Relaxed structures: Si0.21875Ge0.78125/Si0.71875Ge0.28125 on Si0.875Sn0.125(110)

Each layer is strained to the substrate's lattice, and an alloy is one quasirandom cell.

Bulk Si0.21875Ge0.78125, strained in its (110) plane (25 Ge and 7 Si atoms), relaxed in r2SCAN+rVV10:
32
Lattice="7.8758 0 0 0 11.138 0 0 0 7.9322" pbc="T T T"
Ge 0.022 0.033 0.995
Ge 5.925 4.138 1.022
Si 1.953 4.161 0.997
Ge 3.916 5.528 0.996
Ge 0.024 5.565 1.023
Ge 5.92 9.75 0.995
Si 1.954 9.757 1
Ge 3.914 11.118 1
Ge 3.957 1.411 2.967
Si 7.859 1.39 2.992
Ge 1.938 2.781 2.952
Si 5.938 2.753 2.974
Si 0.008 6.96 2.966
Ge 3.929 6.964 2.969
Ge 5.94 8.34 2.974
Ge 1.934 8.369 2.951
Ge 5.921 4.146 4.926
Ge 0.002 5.595 4.925
Ge 1.93 9.778 4.95
Ge 3.937 0.008 4.95
Si 0 0.057 4.954
Ge 1.958 4.168 4.954
Ge 3.939 5.56 4.954
Ge 5.945 9.772 4.954
Si 0.007 1.369 6.922
Ge 3.929 1.391 6.949
Ge 5.942 2.759 6.94
Ge 0.004 6.952 6.948
Ge 3.932 6.958 6.946
Ge 5.914 8.361 6.941
Ge 1.932 2.787 6.964
Ge 1.959 8.392 6.964

Bulk Si0.71875Ge0.28125, strained in its (110) plane (9 Ge and 23 Si atoms), relaxed in r2SCAN+rVV10:
32
Lattice="7.8758 0 0 0 11.138 0 0 0 7.7067" pbc="T T T"
Si 3.959 0.024 0.978
Si 7.854 0.029 0.97
Si 1.998 4.152 0.968
Si 5.878 4.173 0.991
Ge 0.004 5.536 1.001
Si 3.935 5.535 0.953
Ge 1.972 9.788 0.993
Si 5.903 9.791 0.988
Si 3.941 1.405 2.893
Si 7.872 1.436 2.87
Si 1.984 2.767 2.886
Si 5.892 2.774 2.89
Si 0 7.01 2.895
Ge 3.938 6.965 2.89
Si 1.955 8.353 2.91
Si 5.921 8.375 2.887
Ge 0.004 0.002 4.809
Si 3.935 0.002 4.8
Si 1.994 4.146 4.813
Si 5.881 4.168 4.789
Ge 0 5.529 4.779
Si 3.938 5.53 4.828
Si 1.998 9.762 4.787
Si 5.879 9.768 4.793
Si 3.917 1.372 6.74
Si 1.977 2.765 6.747
Ge 5.899 2.771 6.743
Si 3.942 6.913 6.744
Ge 7.871 6.963 6.74
Ge 2.007 8.349 6.722
Ge 5.868 8.372 6.748
Si 0.02 1.405 6.762

A superlattice of the two layers (68 Ge and 60 Si atoms), relaxed in r2SCAN:
128
Lattice="7.8758 0 0 0 11.138 0 0 0 31.2778" pbc="T T T"
Ge 0.028 0.029 1.003
Ge 3.909 0.007 0.964
Si 1.966 4.137 0.959
Ge 5.913 4.134 1.024
Ge 0.029 5.549 1.024
Ge 3.912 5.54 0.978
Si 1.967 9.752 0.997
Ge 5.909 9.752 0.972
Ge 1.938 2.78 2.939
Ge 3.958 1.412 2.956
Si 7.859 1.383 3.001
Si 5.939 2.752 2.976
Si 0.011 6.954 2.962
Ge 3.927 6.966 2.962
Ge 5.942 8.343 2.959
Ge 1.933 8.372 2.951
Ge 3.938 0.005 4.941
Ge 5.922 4.146 4.927
Ge 1.957 4.169 4.944
Ge 0.001 5.599 4.927
Ge 3.94 5.561 4.947
Ge 1.928 9.777 4.95
Ge 5.948 9.768 4.95
Si 0.001 0.058 4.963
Si 0.007 1.369 6.928
Ge 3.93 1.389 6.945
Ge 5.943 2.76 6.943
Ge 3.933 6.957 6.945
Ge 5.915 8.362 6.944
Ge 1.932 2.789 6.96
Ge 0.006 6.952 6.951
Ge 1.961 8.393 6.964
Ge 0.024 0.033 8.932
Si 1.953 4.16 8.93
Ge 3.916 5.529 8.931
Ge 5.92 9.749 8.935
Si 1.955 9.757 8.93
Ge 3.914 11.12 8.937
Ge 5.925 4.138 8.959
Ge 0.025 5.565 8.956
Ge 3.957 1.412 10.91
Si 7.86 1.39 10.929
Ge 1.937 2.785 10.893
Si 5.939 2.751 10.909
Si 0.01 6.959 10.896
Ge 3.926 6.964 10.908
Ge 5.941 8.339 10.917
Ge 1.933 8.373 10.88
Ge 3.94 0.012 12.9
Si 7.873 0.063 12.893
Ge 5.921 4.142 12.859
Ge 1.957 4.165 12.905
Ge 3.944 5.562 12.896
Ge 7.872 5.598 12.857
Ge 1.93 9.78 12.878
Ge 5.946 9.77 12.901
Ge 3.945 1.378 14.919
Si 7.869 1.361 14.874
Ge 1.936 2.774 14.919
Ge 5.94 2.788 14.898
Ge 3.946 6.949 14.901
Ge 7.867 6.958 14.876
Ge 1.964 8.373 14.873
Ge 5.911 8.401 14.923
Si 7.849 0.032 16.826
Si 3.938 5.523 16.833
Si 3.964 -0.001 16.877
Si 1.987 4.176 16.869
Si 5.889 4.177 16.855
Ge 0 5.55 16.866
Ge 1.962 9.793 16.861
Si 5.914 9.791 16.878
Si 7.872 1.443 18.724
Si 3.941 1.405 18.766
Si 1.984 2.767 18.761
Si 5.891 2.773 18.751
Ge 3.939 6.963 18.76
Si 7.874 7.017 18.762
Si 1.955 8.35 18.774
Si 5.921 8.372 18.765
Ge 0 5.524 20.639
Si 1.999 9.763 20.649
Ge 0.004 0.003 20.664
Si 3.934 0.005 20.671
Si 1.996 4.144 20.684
Si 5.879 4.167 20.65
Si 3.937 5.528 20.697
Si 5.876 9.772 20.659
Si 0.021 1.405 22.621
Si 3.916 1.373 22.607
Si 1.976 2.764 22.615
Ge 5.899 2.77 22.605
Si 3.942 6.913 22.609
Ge 7.871 6.962 22.601
Ge 2.007 8.35 22.586
Ge 5.867 8.372 22.609
Si 3.959 0.023 24.546
Si 7.853 0.029 24.537
Si 1.998 4.151 24.538
Si 3.934 5.534 24.522
Si 5.877 4.172 24.56
Ge 0.003 5.535 24.574
Ge 1.971 9.788 24.568
Si 5.903 9.792 24.553
Si 7.87 1.436 26.438
Si 5.921 8.378 26.448
Si 3.942 1.405 26.454
Si 1.983 2.762 26.45
Si 5.891 2.775 26.459
Ge 3.939 6.966 26.456
Si 7.874 7.011 26.468
Si 1.954 8.35 26.485
Si 5.878 9.77 28.349
Si 3.931 -0.001 28.356
Si 1.995 4.149 28.365
Si 5.88 4.17 28.36
Ge 0.004 5.525 28.352
Si 3.933 5.529 28.39
Si 1.997 9.761 28.361
Ge 0.007 11.136 28.376
Si 0.034 1.414 30.316
Si 3.902 1.383 30.275
Ge 5.901 2.742 30.29
Si 1.973 2.778 30.296
Si 3.93 6.921 30.294
Ge 0.008 6.958 30.316
Ge 5.871 8.334 30.27
Ge 2.005 8.368 30.316
